Relaxed point defects in CuNdO2 (R-3m)

Each is one defect in a periodic cell, named by the atoms that it adds and removes. Nearby atoms may have rearranged, and its site needn't be the most stable one. Unless it was free, the lattice is the bulk crystal's, which may come from another functional.

One interstitial O atom (Cu3Nd3O7), relaxed in r2SCAN with the lattice free:
13
Lattice="-0.1951 -2.3691 5.6515 -5.564 -3.2243 0.316 5.6172 -3.315 -0.1009" pbc="T T T"
Cu 1.756 -3.341 0.093
O 0.913 -1.635 0.089
Cu -1.869 -3.247 0.247
Cu 0.124 -6.467 0.301
O 1.652 -3.598 1.878
O -1.865 -3.368 2.04
O -0.21 -6.461 2.069
Nd -3.849 -4.45 2.783
Nd 3.624 -4.477 2.865
Nd -0.083 -4.413 3.364
O 1.895 -5.716 3.977
O -0.021 -2.04 3.953
O -2.067 -5.494 4.106
